Relaxed point defects in CuZn2AlSe4 (I-42m)

Each is one defect in a periodic cell, named by the atoms that it adds and removes. Nearby atoms may have rearranged, and its site needn't be the most stable one. Unless it was free, the lattice is the bulk crystal's, which may come from another functional.

Li in place of one Zn atom (Al12Cu12LiSe48Zn23, charge -1), relaxed in r2SCAN:
96
Lattice="-8.445 -8.445 -5.5966 8.445 -8.445 -5.5966 5.63 -5.63 11.1931" pbc="T T T"
Li 0 -14.071 -8.393
Se 4.225 -12.656 -6.962
Se 1.405 -15.501 -6.942
Se -1.401 -12.645 -6.941
Al 0.043 -16.89 -5.615
Cu -2.802 -14.063 -5.595
Cu 2.814 -14.091 -5.595
Al -0.034 -11.261 -5.613
Al 5.625 -11.26 -5.608
Al -5.63 -11.249 -5.592
Cu 2.814 -8.455 -5.598
Se 7.021 -7.033 -4.254
Se 4.24 -15.497 -4.223
Se 1.39 -12.651 -4.242
Se 7.031 -12.648 -4.236
Se -7.023 -9.853 -4.234
Se 4.229 -9.875 -4.233
Se -1.393 -9.843 -4.219
Se -4.235 -7.026 -4.237
Se 1.404 -7.027 -4.227
Zn 2.818 -16.905 -2.794
Zn 0.005 -14.077 -2.817
Zn 5.635 -14.068 -2.803
Zn -2.807 -11.256 -2.801
Zn 2.803 -11.265 -2.809
Zn 8.444 -11.243 -2.799
Zn -5.649 -8.419 -2.764
Zn 0 -8.437 -2.787
Zn 5.656 -8.428 -2.843
Zn -2.831 -5.629 -2.802
Zn 2.837 -5.626 -2.8
Se 4.207 -18.313 -1.356
Se 1.419 -15.472 -1.369
Se 7.055 -15.46 -1.372
Se -1.407 -12.681 -1.367
Se 4.21 -12.675 -1.369
Se -4.2 -9.847 -1.362
Se 1.423 -9.838 -1.358
Se 7.048 -9.837 -1.365
Se 4.226 -7.051 -1.365
Se -1.418 -7.035 -1.358
Se 1.425 -4.21 -1.369
Cu 5.622 -22.508 -0.005
Cu 0.01 -16.894 -0.002
Cu 5.648 -16.893 -0.004
Al -2.809 -14.073 -0.003
Al 2.823 -14.084 -0.002
Al 8.451 -14.074 0.001
Cu -5.622 -11.258 0.001
Cu 0.005 -11.259 -0.004
Cu 5.638 -11.259 -0.014
Al -2.813 -8.445 0.001
Al 2.829 -8.438 -0.005
Cu 0.007 -5.621 0
Se 7.061 -18.299 1.34
Se 1.428 -18.303 1.359
Se -1.411 -15.472 1.358
Se 4.21 -15.482 1.359
Se 9.854 -15.464 1.359
Se -4.201 -12.674 1.363
Se 1.423 -12.68 1.356
Se 7.041 -12.682 1.359
Se 9.842 -9.862 1.378
Se -1.414 -9.844 1.363
Se 4.222 -9.846 1.357
Se 7.06 -7.059 1.354
Se 1.423 -7.044 1.361
Se 4.21 -4.209 1.368
Zn 2.834 -16.908 2.837
Zn 8.424 -16.91 2.759
Zn -0.005 -14.064 2.804
Zn 5.634 -14.093 2.796
Zn 11.26 -14.069 2.797
Zn -2.813 -11.256 2.815
Zn 2.824 -11.263 2.79
Zn 8.439 -11.269 2.799
Zn 0.002 -8.443 2.797
Zn 5.643 -8.441 2.785
Zn 2.813 -5.621 2.8
Se 1.39 -15.481 4.232
Se 7.032 -15.498 4.233
Se 4.24 -12.662 4.227
Se 9.848 -12.665 4.224
Se -1.387 -12.646 4.236
Se 1.419 -9.859 4.212
Se 7.024 -9.864 4.234
Se 4.24 -7.026 4.227
Se 1.398 -4.226 4.233
Cu 2.814 -14.069 5.598
Al 5.633 -11.266 5.598
Al 11.266 -11.299 5.609
Al 0.001 -11.219 5.608
Cu 2.822 -8.442 5.591
Se 4.235 -9.866 6.958
Zn 5.63 -8.443 8.392
Se 4.214 -7.05 9.82

One interstitial H atom (Al6Cu6HSe24Zn12, charge +1), loosely relaxed in r2SCAN:
49
Lattice="2.815 -8.445 -5.5966 2.815 8.445 -5.5966 8.445 -2.815 5.5966" pbc="T T T"
Zn 5.611 -2.81 -8.353
Zn 8.453 0.038 -8.345
Zn 5.663 2.818 -8.343
Se 7.062 -4.204 -6.949
Se 4.236 -1.384 -6.933
Se 9.86 -1.388 -6.938
Se 7.04 1.406 -6.92
Se 4.232 4.227 -6.938
Cu 2.841 -2.8 -5.569
Cu 8.453 -2.795 -5.562
Al 5.647 0.001 -5.569
Al 11.241 0.011 -5.574
Cu 2.809 2.82 -5.584
Cu 8.452 2.824 -5.576
Al 5.635 5.607 -5.58
Al 5.742 -5.521 -5.474
Cu 13.748 -3.147 -5.245
Se 7.061 -7.023 -4.187
Se 4.24 -4.207 -4.182
Se 9.862 -4.22 -4.202
Se 7.035 -1.394 -4.202
Se 12.646 -1.364 -4.177
Se 4.24 1.41 -4.227
Se 9.857 1.404 -4.207
Se 7.034 4.229 -4.21
Se 4.27 7.015 -4.178
Zn 2.921 -0.108 -2.873
Zn 8.441 0.01 -2.776
Zn 5.646 2.804 -2.781
Zn 11.273 2.794 -2.783
Zn 8.419 5.647 -2.781
Zn 8.466 -5.608 -2.747
Zn 5.66 -2.799 -2.748
Zn 11.241 -2.81 -2.747
Se 1.62 1.603 -1.508
Se 9.803 4.175 -1.376
Se 9.85 -7.03 -1.304
Se 7.057 -4.208 -1.325
Se 4.224 -1.423 -1.316
Se 9.839 -1.401 -1.333
Se 7.034 1.408 -1.339
H 0.775 0.725 -0.561
Al 8.456 -2.803 0.023
Cu 5.635 0 0.024
Al 8.412 2.804 0.028
Se 9.838 -4.225 1.382
Se 7.039 -1.424 1.389
Se 9.848 1.428 1.379
Zn 8.339 0.094 2.749

One interstitial H atom (Al6Cu6HSe24Zn12, charge -1), loosely relaxed in r2SCAN:
49
Lattice="2.815 -8.445 -5.5966 2.815 8.445 -5.5966 8.445 -2.815 5.5966" pbc="T T T"
Zn 5.738 -2.797 -8.396
Se 7.08 -4.259 -6.955
Se 4.265 -1.413 -6.982
Se 9.907 -1.384 -7.003
Se 7.051 1.385 -6.979
Se 4.275 4.238 -7.022
Al 5.609 -5.667 -5.662
Cu 8.481 -2.778 -5.653
Cu 2.964 2.741 -5.679
Cu 2.821 -2.79 -5.586
Al 5.662 -0.022 -5.612
Se 7.044 -7.015 -4.289
Se 4.265 -4.234 -4.27
Se 7.054 -1.425 -4.26
Se 12.698 -1.41 -4.257
Se 4.271 7.061 -4.275
Se 9.853 -4.127 -4.209
Se 4.262 1.34 -4.237
Se 9.876 1.392 -4.234
Se 7.043 4.238 -4.239
Zn 5.683 -8.429 -2.844
Zn 2.854 -5.629 -2.843
Zn 8.478 -5.609 -2.847
Zn 5.641 -2.82 -2.811
Zn 11.295 -2.789 -2.792
Zn 2.744 0.027 -2.785
Zn 8.472 -0.025 -2.829
Zn 5.654 2.8 -2.833
Zn 11.184 2.867 -2.727
Zn 8.531 5.523 -2.717
Se 7.031 1.347 -1.46
Se 7.04 -4.224 -1.382
Se 4.185 -1.431 -1.41
Se 1.33 1.484 -1.449
Se 9.819 -7.006 -1.314
Se 9.854 -1.428 -1.349
Se 9.722 4.052 -1.215
Cu 5.622 -0.048 -0.066
Al 8.463 -8.446 0.009
Cu 5.634 -5.636 -0.002
Al 2.831 -2.825 -0.017
Al 8.435 -2.834 -0.005
Al 8.204 2.453 0.361
Se 7.006 -1.488 1.346
Se 10.13 1.365 1.345
Se 9.817 -4.225 1.374
H 7.357 1.474 1.366
Zn 8.289 0.256 2.534
Cu 8.424 -2.862 5.478

One interstitial H atom (Al6Cu6HSe24Zn12, atomic moments summing to 0.8 μB), loosely relaxed in r2SCAN:
49
Lattice="2.815 -8.445 -5.5966 2.815 8.445 -5.5966 8.445 -2.815 5.5966" pbc="T T T"
Zn 5.729 -2.792 -8.387
Se 7.066 -4.265 -6.96
Se 4.257 -1.424 -6.982
Se 9.893 -1.394 -6.988
Se 7.048 1.381 -6.969
Se 4.274 4.234 -7.01
Cu 2.946 2.749 -5.677
Al 5.596 -5.651 -5.646
Cu 2.813 -2.802 -5.588
Cu 8.481 -2.811 -5.64
Al 5.657 -0.027 -5.614
Cu 8.444 2.806 -5.596
Se 7.022 -7.01 -4.262
Se 4.245 -4.233 -4.251
Se 7.053 -1.432 -4.264
Se 12.681 -1.411 -4.257
Se 4.256 7.056 -4.279
Se 9.852 -4.19 -4.226
Se 4.258 1.339 -4.232
Se 9.868 1.388 -4.241
Se 7.04 4.226 -4.237
Zn 5.657 -8.44 -2.826
Zn 2.848 -5.65 -2.832
Zn 8.417 -5.592 -2.815
Zn 5.62 -2.793 -2.812
Zn 11.292 -2.821 -2.807
Zn 2.751 0.026 -2.777
Zn 8.482 -0.044 -2.836
Zn 5.643 2.8 -2.831
Zn 11.199 2.829 -2.754
Zn 8.485 5.538 -2.732
Se 7.052 1.355 -1.454
Se 7.016 -4.202 -1.373
Se 4.212 -1.39 -1.37
Se 9.862 -1.447 -1.362
Se 1.325 1.493 -1.444
Se 9.815 -6.999 -1.344
Se 9.754 4.082 -1.253
Al 8.459 -8.446 0
Al 2.841 -2.817 -0.011
Al 8.448 -2.847 -0.007
Cu 5.676 0.007 0.012
Al 8.323 2.57 0.202
Se 10.095 1.363 1.324
H 7.438 1.459 1.327
Se 9.825 -4.233 1.381
Se 7.023 -1.504 1.363
Zn 8.296 0.221 2.558
Cu 8.433 -2.841 5.499

One interstitial Na atom (Al12Cu12NaSe48Zn24, charge +1), relaxed in r2SCAN:
97
Lattice="-8.445 -8.445 -5.5966 8.445 -8.445 -5.5966 5.63 -5.63 11.1931" pbc="T T T"
Zn -0.026 -14.063 -8.412
Se 1.338 -15.563 -7.026
Se -1.404 -12.66 -6.957
Se 4.264 -12.633 -6.968
Cu 2.689 -14.186 -5.737
Al 5.758 -11.137 -5.711
Al -5.621 -11.267 -5.6
Al -0.019 -11.244 -5.615
Cu 2.823 -8.453 -5.596
Se 4.244 -15.521 -4.216
Se 1.367 -12.647 -4.218
Se 7.016 -12.647 -4.236
Se -1.399 -9.859 -4.232
Se 4.247 -9.874 -4.239
Se -4.221 -7.033 -4.233
Se 1.413 -7.031 -4.24
Se 7.022 -7.038 -4.233
Na 4.143 -12.748 -4.148
Zn 2.793 -16.918 -2.781
Zn -0.023 -14.104 -2.777
Zn -2.815 -11.265 -2.803
Zn 8.452 -11.252 -2.786
Zn -5.606 -8.472 -2.824
Zn -0.029 -8.399 -2.828
Zn 5.635 -8.44 -2.78
Zn -2.801 -5.641 -2.818
Zn 2.815 -5.631 -2.798
Zn 2.664 -11.114 -2.653
Zn 5.778 -14.231 -2.65
Se 4.207 -18.311 -1.352
Se 1.421 -15.48 -1.363
Se -1.413 -12.672 -1.366
Se 4.211 -12.684 -1.353
Se 7.036 -9.858 -1.358
Se -4.205 -9.847 -1.365
Se -1.42 -7.03 -1.352
Se 4.214 -7.042 -1.359
Se 1.422 -4.222 -1.359
Se 7.134 -15.565 -1.268
Se 1.328 -9.754 -1.271
Cu 5.613 -16.929 0.041
Al -2.806 -14.073 -0.002
Al 2.805 -14.094 0.021
Al 8.486 -14.058 0.042
Cu -0.029 -11.281 0.039
Cu 5.63 -11.263 0.01
Cu -5.628 -11.249 -0.005
Al -2.798 -8.461 -0.014
Al 8.424 -8.471 0.019
Al 2.836 -8.406 0.044
Cu 0.002 -5.621 0.009
Cu 5.632 -5.633 0.004
Se -1.391 -15.465 1.347
Se -4.198 -12.652 1.347
Se 7.063 -18.32 1.379
Se 4.215 -15.48 1.373
Se 9.87 -15.478 1.384
Se 1.427 -12.676 1.371
Se 7.046 -12.677 1.367
Se 9.842 -9.855 1.368
Se -1.422 -9.837 1.382
Se 4.219 -9.843 1.37
Se 7.042 -7.052 1.365
Se 1.421 -7.018 1.386
Se 4.217 -4.218 1.364
Se 1.42 -1.43 1.362
Zn 2.806 -16.893 2.802
Zn 8.429 -16.872 2.796
Zn 0.007 -14.076 2.803
Zn 5.628 -14.071 2.8
Zn 11.26 -14.019 2.77
Zn -2.818 -11.258 2.813
Zn 2.83 -11.267 2.807
Zn 8.438 -11.261 2.808
Zn 0.054 -8.482 2.789
Zn 5.631 -8.447 2.811
Zn 2.828 -5.614 2.818
Se 1.402 -15.492 4.237
Se 7.026 -15.486 4.237
Se 4.238 -12.666 4.237
Se 9.859 -12.657 4.238
Se -1.381 -12.645 4.229
Se 1.429 -9.868 4.249
Se 7.033 -9.862 4.238
Se 4.238 -7.024 4.238
Se 1.4 -4.223 4.241
Cu 2.82 -14.078 5.593
Cu -2.768 -14.038 5.619
Al 0.016 -11.263 5.597
Al 5.639 -11.267 5.591
Al 11.252 -11.262 5.606
Cu 8.455 -8.454 5.593
Cu 2.836 -8.441 5.603
Se 4.245 -9.865 6.959
Se 9.858 -9.863 6.963
Zn 5.687 -8.466 8.353
Se 4.312 -6.963 9.756

One interstitial C atom (Al6CCu6Se24Zn12, charge +2), loosely relaxed in r2SCAN:
49
Lattice="2.815 -8.445 -5.5966 2.815 8.445 -5.5966 8.445 -2.815 5.5966" pbc="T T T"
Zn 5.638 -2.79 -8.339
Se 7.291 1.648 -7.726
Se 9.851 -1.461 -6.992
Se 4.147 4.189 -6.982
Se 7.053 -4.193 -6.941
Se 4.364 -1.263 -6.907
C 6.95 1.299 -6.037
Al 5.639 -5.612 -5.658
Cu 8.29 2.64 -5.711
Al 5.591 5.58 -5.659
Cu 8.454 -2.825 -5.555
Al 5.645 0.001 -5.279
Se 7.137 -6.967 -4.321
Se 4.275 -4.123 -4.318
Se 12.619 -1.419 -4.293
Se 9.814 1.358 -4.268
Se 6.99 4.175 -4.278
Se 4.206 6.996 -4.298
Se 9.896 -4.186 -4.174
Se 7.074 -1.484 -4.109
Se 4.162 1.427 -4.111
Zn 6.008 -8.759 -3.203
Zn 2.504 -5.266 -3.188
Zn 8.493 -5.595 -2.771
Zn 2.761 -0.026 -2.751
Zn 11.202 2.829 -2.819
Zn 8.466 5.566 -2.826
Zn 5.629 -2.845 -2.71
Zn 11.278 -2.783 -2.714
Zn 8.45 -0.024 -2.735
Zn 5.616 2.811 -2.742
Se 9.812 4.182 -1.358
Se 9.856 -7.032 -1.35
Se 7.016 -4.279 -1.278
Se 4.193 -1.439 -1.346
Se 9.825 -1.434 -1.303
Se 1.397 1.422 -1.348
Se 7.063 1.424 -1.347
Al 8.422 -8.456 -0.067
Cu 11.293 -5.516 -0.08
Cu 5.662 -0.036 -0.04
Al 8.429 -2.819 0.065
Cu 11.226 -0.03 0.055
Al 8.434 2.813 0.058
Se 9.837 -4.235 1.378
Se 7.032 -1.412 1.398
Se 9.865 1.443 1.406
Zn 8.454 0.019 2.802
Cu 8.418 -2.83 5.536

One interstitial C atom (Al6CCu6Se24Zn12, atomic moments summing to 1.2 μB), loosely relaxed in r2SCAN:
49
Lattice="2.815 -8.445 -5.5966 2.815 8.445 -5.5966 8.445 -2.815 5.5966" pbc="T T T"
Zn 5.893 -2.658 -8.216
Se 4.228 -1.426 -6.962
Se 9.844 -1.364 -6.958
Se 7.005 1.396 -6.956
Se 4.281 4.264 -7.037
Se 7.127 -4.235 -6.839
Cu 3.053 2.631 -5.809
Al 5.583 -5.607 -5.615
Al 5.648 -0.043 -5.6
Cu 8.377 2.828 -5.573
Cu 8.472 -2.72 -5.548
Al 11.194 0.029 -5.546
Se 4.253 7.141 -4.261
Se 7.006 -6.983 -4.249
Se 4.208 -4.201 -4.246
Se 9.769 -4.15 -4.164
Se 7.017 -1.401 -4.205
Se 12.616 -1.39 -4.227
Se 4.266 1.3 -4.226
Se 9.787 1.419 -4.193
Se 6.965 4.25 -4.217
Se 2.233 4.045 -4.111
Zn 5.658 -8.386 -2.802
Zn 2.83 -5.642 -2.846
Zn 8.35 -5.556 -2.766
Zn 5.564 -2.772 -2.787
Zn 11.249 -2.816 -2.776
Zn 8.398 0.019 -2.762
Zn 2.697 0.054 -2.783
Zn 5.577 2.815 -2.818
Zn 11.176 2.837 -2.756
Zn 8.411 5.568 -2.721
Se 4.129 -1.375 -1.383
Se 6.923 1.389 -1.403
Se 1.305 1.539 -1.43
Se 9.717 -6.967 -1.284
Se 6.949 -4.168 -1.33
Se 9.8 -1.419 -1.339
Se 9.743 4.126 -1.244
Cu 11.209 -5.592 0.032
Al 2.792 -2.779 0.006
Al 8.37 -2.791 0.033
Cu 5.559 -0.023 0.001
Al 8.199 2.752 0.092
Se 9.764 -4.189 1.388
Se 6.929 -1.452 1.393
C 8.892 1.515 1.39
Zn 8.199 0.174 2.718
Cu 8.394 -2.767 5.537

One interstitial C atom (Al6CCu6Se24Zn12, charge -2), loosely relaxed in r2SCAN:
49
Lattice="2.815 -8.445 -5.5966 2.815 8.445 -5.5966 8.445 -2.815 5.5966" pbc="T T T"
Zn 5.686 -2.742 -8.474
Zn 5.593 2.784 -8.442
C 10.318 -0.905 -7.364
Se 6.965 -4.318 -7.098
Se 7.119 1.448 -7.093
Se 4.341 -1.326 -7.023
Se 4.262 4.315 -7.022
Se 8.941 -1.303 -5.948
Al 5.606 -5.615 -5.668
Al 5.873 -0.027 -5.675
Cu 2.901 2.817 -5.682
Cu 2.925 -2.699 -5.644
Cu 8.42 2.828 -5.586
Al 5.61 5.661 -5.552
Cu 8.046 -3.303 -5.274
Se 7.12 -6.916 -4.398
Se 12.628 -1.334 -4.366
Se 4.206 -4.24 -4.273
Se 4.35 1.401 -4.349
Se 9.99 1.494 -4.305
Se 9.958 -4.331 -4.224
Se 7.09 4.337 -4.212
Se 4.317 7.135 -4.202
Se 6.768 -1.461 -3.975
Zn 8.577 -0.049 -3.047
Zn 11.332 -2.776 -2.91
Zn 2.912 0.065 -2.867
Zn 5.721 2.808 -2.889
Zn 6.093 -8.505 -2.846
Zn 8.511 -5.68 -2.806
Zn 5.474 -2.964 -2.63
Se 9.903 -1.407 -1.456
Se 7.175 1.407 -1.502
Se 9.999 -6.956 -1.382
Se 7.111 -4.239 -1.359
Se 1.418 1.411 -1.439
Se 9.82 4.306 -1.422
Se 4.181 -1.386 -1.313
Al 8.387 -8.462 -0.314
Al 8.496 -2.759 -0.058
Cu 5.745 0.056 -0.105
Al 8.512 2.815 -0.093
Cu 0.02 0.005 -0.009
Se 9.916 -4.136 1.31
Se 7.113 -1.374 1.293
Se 9.939 1.441 1.271
Zn 8.444 -5.512 2.75
Zn 8.488 0.067 2.719
Zn 5.477 -2.45 2.95

One interstitial C atom (Al6CCu6Se24Zn12, charge -1, atomic moments summing to 0.7 μB), loosely relaxed in r2SCAN:
49
Lattice="2.815 -8.445 -5.5966 2.815 8.445 -5.5966 8.445 -2.815 5.5966" pbc="T T T"
Zn 5.665 -2.748 -8.452
Zn 5.625 2.773 -8.418
C 10.431 -0.99 -7.344
Se 6.929 -4.34 -7.07
Se 4.292 -1.332 -7.023
Se 7.112 1.382 -7.048
Se 4.266 4.296 -7.026
Se 9.04 -1.355 -6.058
Cu 2.864 2.848 -5.69
Al 5.585 -5.66 -5.627
Cu 2.921 -2.722 -5.615
Al 5.706 0.035 -5.644
Cu 8.44 2.804 -5.597
Al 5.62 5.647 -5.578
Cu 7.998 -3.267 -5.269
Se 12.675 -1.347 -4.36
Se 7.11 -6.965 -4.329
Se 9.927 -4.261 -4.254
Se 4.284 1.457 -4.3
Se 9.998 1.452 -4.326
Se 4.223 -4.24 -4.247
Se 7.096 4.318 -4.236
Se 4.33 7.098 -4.189
Se 6.809 -1.403 -4.042
Zn 8.554 0.012 -2.976
Zn 11.331 -2.745 -2.906
Zn 5.716 2.841 -2.869
Zn 6.087 -8.614 -2.835
Zn 8.505 -5.636 -2.819
Zn 2.879 0.057 -2.844
Zn 5.508 -2.904 -2.661
Se 9.896 -1.393 -1.456
Se 7.139 1.433 -1.475
Se 10.003 -6.922 -1.41
Se 7.1 -4.225 -1.369
Se 1.401 1.406 -1.425
Se 9.828 4.316 -1.446
Se 4.189 -1.376 -1.32
Al 8.487 -8.452 -0.308
Al 8.51 -2.771 -0.064
Cu 5.722 0.056 -0.083
Al 8.501 2.855 -0.109
Cu 0.037 -0.025 -0.011
Se 9.909 -4.151 1.318
Se 7.15 -1.351 1.272
Se 9.914 1.479 1.265
Zn 8.443 -5.541 2.739
Zn 8.503 0.085 2.721
Zn 5.541 -2.489 2.808

One interstitial C atom (Al6CCu6Se24Zn12, charge +1, atomic moments summing to 0.6 μB), relaxed in r2SCAN:
49
Lattice="2.815 -8.445 -5.5966 2.815 8.445 -5.5966 8.445 -2.815 5.5966" pbc="T T T"
Zn 5.646 -2.758 -8.346
Se 7.252 1.63 -7.68
Se 7.057 -4.191 -6.968
Se 9.834 -1.426 -7
Se 4.164 4.177 -6.981
Se 4.368 -1.234 -6.92
C 6.94 1.258 -5.946
Al 5.65 -5.597 -5.651
Cu 8.293 2.633 -5.73
Cu 8.453 -2.824 -5.567
Al 5.587 5.572 -5.633
Al 5.64 0.004 -5.242
Se 7.171 -6.976 -4.388
Se 4.264 -4.105 -4.365
Se 12.611 -1.39 -4.287
Se 9.826 1.359 -4.272
Se 7.006 4.173 -4.275
Se 4.227 7.015 -4.288
Se 9.9 -4.192 -4.194
Se 7.054 -1.524 -4.089
Se 4.119 1.399 -4.074
Zn 5.922 -8.596 -3.115
Zn 2.634 -5.351 -3.104
Zn 8.471 -5.614 -2.812
Zn 8.457 -0.046 -2.772
Zn 5.614 2.8 -2.764
Zn 11.209 2.815 -2.813
Zn 8.443 5.587 -2.816
Zn 5.602 -2.885 -2.717
Zn 11.284 -2.776 -2.736
Zn 2.732 -0.038 -2.709
Se 9.859 -7.015 -1.371
Se 7.091 1.421 -1.384
Se 9.823 4.199 -1.362
Se 7.017 -4.295 -1.287
Se 4.184 -1.465 -1.34
Se 9.825 -1.444 -1.307
Se 1.378 1.438 -1.329
Al 8.43 -8.441 -0.078
Cu 11.289 -5.485 -0.112
Cu 5.706 -0.062 -0.092
Al 8.442 2.815 0.033
Cu 11.219 5.625 -0.026
Al 8.429 -2.836 0.057
Cu 11.226 -0.034 0.058
Se 9.836 -4.243 1.38
Se 7.036 -1.423 1.388
Se 9.868 1.456 1.4
Zn 8.456 0.022 2.792

One interstitial F atom (Al6Cu6FSe24Zn12, charge -1), loosely relaxed in r2SCAN:
49
Lattice="2.815 -8.445 -5.5966 2.815 8.445 -5.5966 8.445 -2.815 5.5966" pbc="T T T"
Zn 5.595 -2.813 -8.373
Zn 8.464 -0.088 -8.446
Zn 5.638 2.908 -8.287
Se 7.036 -4.221 -6.954
Se 7.06 1.378 -6.977
Se 4.229 -1.383 -6.926
Se 9.902 -1.387 -6.876
Se 4.383 4.39 -6.831
Al 5.64 -5.617 -5.588
Cu 8.462 -2.82 -5.579
Al 5.654 0.029 -5.59
Cu 2.888 2.915 -5.644
Al 11.282 0.02 -5.548
Se 4.227 1.423 -4.254
Se 7.041 -6.994 -4.241
Se 4.237 -4.222 -4.237
Se 9.891 -4.217 -4.202
Se 7.067 -1.365 -4.231
Se 12.692 -1.328 -4.166
Se 9.934 1.436 -4.171
Se 7.073 4.048 -4.237
Se 4.046 7.081 -4.213
Zn 2.815 0.008 -2.852
Zn 8.367 5.618 -2.863
Zn 8.442 -5.62 -2.796
Zn 5.648 -2.796 -2.835
Zn 11.287 -2.78 -2.78
Zn 8.484 0.033 -2.786
Zn 5.631 2.789 -2.78
Zn 11.336 2.826 -2.68
Se 4.247 -1.372 -1.485
Se 9.847 -7.046 -1.359
Se 7.056 -4.19 -1.372
Se 1.439 1.418 -1.365
Se 9.83 4.256 -1.366
Se 9.875 -1.386 -1.336
Se 7.088 1.439 -1.346
Cu 5.648 0.023 -0.059
Cu 11.187 -11.179 -0.014
Cu 5.707 -5.709 -0.029
Cu 11.249 -5.628 0.007
Al 8.453 -2.793 0.007
Al 8.476 2.848 0.012
Al 3.057 -2.561 0.288
Se 9.828 -4.214 1.358
F 4.05 -1.567 1.387
Se 7.071 -1.406 1.362
Se 9.84 1.412 1.371
Zn 8.452 -0.012 2.805

One interstitial F atom (Al6Cu6FSe24Zn12, charge +1), loosely relaxed in r2SCAN:
49
Lattice="2.815 -8.445 -5.5966 2.815 8.445 -5.5966 8.445 -2.815 5.5966" pbc="T T T"
Zn 5.657 -2.879 -8.395
Se 6.573 0.917 -7.31
Se 4.25 -1.39 -6.99
Se 9.832 -1.406 -6.965
Se 4.26 4.177 -6.972
Se 7.033 -4.242 -6.92
F 7.922 2.151 -6.732
Al 5.63 -5.646 -5.577
Cu 2.841 -2.836 -5.562
Cu 8.447 -2.824 -5.586
Cu 2.839 2.825 -5.574
Al 5.52 -0.116 -5.397
Se 12.578 -1.45 -4.338
Se 4.201 6.916 -4.328
Se 7.011 -7.031 -4.191
Se 4.255 -4.251 -4.19
Se 9.85 -4.251 -4.231
Se 7.055 -1.428 -4.177
Se 4.222 1.419 -4.163
Se 9.891 1.372 -4.168
Se 7.018 4.239 -4.168
Zn 5.683 -8.651 -2.975
Zn 2.65 -5.609 -2.971
Zn 8.467 -5.649 -2.776
Zn 11.209 -2.809 -2.815
Zn 8.474 5.624 -2.756
Zn 5.636 -2.827 -2.733
Zn 2.82 -0.002 -2.73
Zn 8.449 0 -2.737
Zn 5.653 2.804 -2.728
Se 7.181 -4.119 -1.36
Se 9.853 4.172 -1.36
Se 9.861 -7.043 -1.346
Se 4.238 -1.422 -1.326
Se 9.895 -1.393 -1.336
Se 1.411 1.414 -1.331
Se 7.046 1.396 -1.321
Al 8.403 -8.42 -0.039
Al 2.857 -2.879 -0.039
Al 8.456 2.802 0.022
Cu 11.256 5.597 -0.026
Al 8.516 -2.754 0.061
Cu 5.625 0.004 0.056
Cu 6.043 -5.227 0.365
Se 9.895 -4.206 1.39
Se 7.051 -1.413 1.407
Se 9.85 1.395 1.376
Zn 8.491 -5.634 2.815
Zn 8.455 -0.007 2.819

One interstitial B atom (Al6BCu6Se24Zn12, charge +3), relaxed in r2SCAN:
49
Lattice="2.815 -8.445 -5.5966 2.815 8.445 -5.5966 8.445 -2.815 5.5966" pbc="T T T"
Zn 5.938 -2.633 -8.121
Se 9.818 -1.303 -6.978
Se 7.007 1.414 -6.971
Se 4.236 4.269 -6.971
Se 7.114 -4.31 -6.915
Se 4.212 -1.445 -6.947
Al 5.621 -5.647 -5.553
Cu 2.804 -2.851 -5.567
Cu 8.48 -2.765 -5.642
Cu 14.032 -2.762 -5.559
Al 5.652 -0.006 -5.633
Cu 3.051 2.789 -5.596
Se 6.999 -1.447 -4.28
Se 9.863 1.443 -4.252
Se 7.051 4.213 -4.284
Se 4.206 7.039 -4.253
Se 7.038 -6.996 -4.199
Se 4.249 -4.214 -4.241
Se 9.844 -4.169 -4.231
Se 12.689 -1.294 -4.237
Se 4.202 1.273 -4.221
Zn 11.583 -3.006 -3.073
Zn 5.356 2.995 -3.12
Zn 8.449 -0.026 -3.033
Zn 5.583 -8.383 -2.845
Zn 2.851 -5.564 -2.776
Zn 8.46 -5.616 -2.789
Zn 5.638 -2.832 -2.795
Zn 2.765 -0.057 -2.753
Zn 11.242 2.81 -2.794
Zn 8.14 5.453 -2.555
Se 7.035 -4.236 -1.382
Se 4.211 -1.448 -1.386
Se 9.859 4.276 -1.374
Se 9.829 -7.007 -1.342
Se 1.447 1.38 -1.315
Se 9.673 -1.241 -1.202
Se 7.233 1.224 -1.201
Cu 5.645 -5.666 -0.052
Al 8.432 -8.402 -0.004
Al 8.448 -2.952 0.007
Al 2.812 -2.792 -0.013
Cu 5.411 -0.002 0.004
B 8.45 -0.007 0.002
Al 8.449 2.936 0
Se 7.227 -1.243 1.219
Se 9.677 1.242 1.22
Se 9.852 -4.259 1.38
Zn 8.442 -0.019 3.033

One interstitial B atom (Al6BCu6Se24Zn12, charge +1), loosely relaxed in r2SCAN:
49
Lattice="2.815 -8.445 -5.5966 2.815 8.445 -5.5966 8.445 -2.815 5.5966" pbc="T T T"
Zn 5.568 -2.842 -8.328
Zn 8.354 -0.101 -8.334
Zn 5.609 2.881 -8.283
Se 7.026 -4.243 -6.927
Se 4.213 -1.397 -6.909
Se 9.845 -1.404 -6.901
Se 7.037 1.41 -6.928
Se 4.37 4.397 -6.84
Al 5.589 -5.637 -5.634
Cu 2.819 -2.832 -5.562
Cu 8.437 -2.835 -5.558
Cu 13.998 -2.754 -5.569
Al 5.635 0.013 -5.582
Cu 8.499 2.752 -5.577
Cu 2.896 2.915 -5.636
Al 11.252 -0.005 -5.529
Se 4.228 1.433 -4.251
Se 7.004 -7.103 -4.24
Se 4.25 -4.259 -4.203
Se 9.856 -4.231 -4.195
Se 7.062 -1.375 -4.23
Se 9.918 1.432 -4.163
Se 7.061 4.118 -4.204
Se 4.066 7.063 -4.163
Se 12.661 -1.355 -4.15
Zn 5.749 -2.879 -2.869
Zn 2.768 0.091 -2.878
Zn 8.515 -5.662 -2.763
Zn 11.265 -2.805 -2.759
Zn 8.509 -0.013 -2.808
Zn 5.592 2.808 -2.785
Zn 8.332 5.609 -2.785
Zn 11.312 2.835 -2.687
Se 4.28 -1.36 -1.477
Se 7.066 -4.26 -1.368
Se 1.376 1.404 -1.373
Se 7.126 1.472 -1.395
Se 9.845 -7.074 -1.316
Se 9.875 -1.384 -1.319
Se 9.832 4.257 -1.34
Cu 5.785 0.072 -0.082
Al 8.48 -2.842 -0.041
Al 8.48 2.863 0.043
Al 2.963 -2.627 0.299
B 4.469 -1.053 0.811
Se 9.837 -4.212 1.375
Se 7.039 -1.448 1.368
Se 9.846 1.408 1.365
Zn 8.445 0.052 2.816
